Relaxed surfaces of SeCa2Cd2As2 (R-3m)

Miller indices refer to the conventional cell with roughly a = 4.3 Å, c = 31.6 Å. A slab's termination, or an adsorbate's site, needn't be the most stable one. Unless it was free, the lattice is the bulk crystal's, which may come from another functional.

A (01-15) slab (8 As, 8 Ca, 8 Cd and 4 Se atoms), relaxed in r2SCAN+rVV10:
28
Lattice="4.3366 0 0 2.1683 12.2386 0 0 0 26.7468" pbc="T T F"
As 2.168 2.127 7.916
Cd 4.337 3.625 7.884
Ca 4.337 0.048 8.436
Se 4.337 10.244 8.589
As 4.337 6.16 8.719
Ca 2.168 8.254 8.874
Cd 2.168 4.881 9.614
Cd 2.168 1.833 10.599
As 4.337 0.357 11.344
Ca 4.337 10.479 11.549
Se 2.168 8.391 11.795
Ca 4.337 6.326 11.951
As 2.168 4.216 12.179
Cd 4.337 2.758 12.761
Cd 2.168 12.115 13.986
As 4.337 10.657 14.568
Ca 2.168 8.547 14.796
Se 4.337 6.482 14.952
Ca 2.168 4.395 15.198
As 4.337 2.278 15.403
Cd 2.168 0.802 16.148
Cd 4.337 9.992 17.133
Ca 4.337 6.619 17.872
As 2.168 8.713 18.028
Se 2.168 4.629 18.158
Ca 4.337 2.586 18.311
As 2.168 0.508 18.831
Cd 2.168 11.248 18.862

A (0001) slab (2 As, 2 Ca, 2 Cd and 1 Se atoms), relaxed in r2SCAN+rVV10:
7
Lattice="4.3366 0 0 -2.1683 3.7556 0 0 0 23.6416" pbc="T T F"
Cd 0 0 7.72
As 2.168 1.252 8.387
Ca 0 2.504 10.174
Se 0 0 11.821
Ca 2.168 1.252 13.468
As 0 2.504 15.255
Cd 0 0 15.922

A (01-18) slab (8 As, 8 Ca, 8 Cd and 4 Se atoms), relaxed in r2SCAN+rVV10:
28
Lattice="4.3366 0 0 0 14.5225 0 0 0 24.1841" pbc="T T F"
As 0 5.291 7.41
Cd 2.168 3.946 7.759
Ca 2.168 7.245 7.906
Se 0 9.3 8.091
As 0 13.412 8.307
Ca 2.168 11.249 8.355
Cd 2.168 0.345 8.501
As 2.168 2.542 10.064
Ca 0 4.756 10.408
Cd 0 1.077 10.52
Se 2.168 6.776 10.852
Cd 0 12.518 10.88
Ca 0 8.82 11.001
As 2.168 10.958 11.268
As 0 14.48 12.916
Ca 2.168 2.095 13.183
Se 0 4.139 13.332
Cd 2.168 12.92 13.304
Cd 2.168 9.838 13.664
Ca 2.168 6.159 13.776
As 0 8.374 14.12
Cd 0 10.571 15.683
Ca 0 14.189 15.829
As 2.168 12.026 15.877
Se 2.168 1.615 16.093
Ca 0 3.67 16.278
Cd 0 6.969 16.425
As 2.168 5.624 16.774

A (0 1 -1 11) slab (10 As, 10 Ca, 10 Cd and 5 Se atoms), relaxed in r2SCAN+rVV10:
35
Lattice="4.3366 0 0 2.1683 17.3272 0 0 0 26.4358" pbc="T T F"
As 4.337 0.911 7.482
Cd 4.337 16.831 7.662
Ca 2.168 2.733 8.227
Se 4.337 4.771 8.728
Ca 2.168 6.626 9.288
As 4.337 8.783 9.587
As 4.337 15.079 9.656
Cd 2.168 13.733 9.822
Cd 2.168 10.178 10.005
Ca 2.168 17.207 10.334
Se 2.168 1.841 11.095
Ca 4.337 3.824 11.504
As 2.168 12.094 11.918
Cd 4.337 7.489 11.99
As 2.168 5.896 12.125
Cd 4.337 10.567 12.114
Ca 4.337 14.234 12.599
Se 2.168 16.165 13.218
Ca 2.168 0.768 13.837
Cd 2.168 4.435 14.322
As 4.337 9.106 14.311
Cd 2.168 7.514 14.445
As 4.337 2.908 14.518
Ca 2.168 11.178 14.932
Se 4.337 13.161 15.34
Ca 2.168 15.122 16.102
Cd 4.337 4.824 16.43
Cd 4.337 1.269 16.614
As 2.168 6.219 16.849
As 4.337 17.251 16.78
Ca 4.337 8.377 17.148
Se 2.168 10.232 17.708
Ca 4.337 12.269 18.209
Cd 4.337 15.499 18.774
As 2.168 14.091 18.954
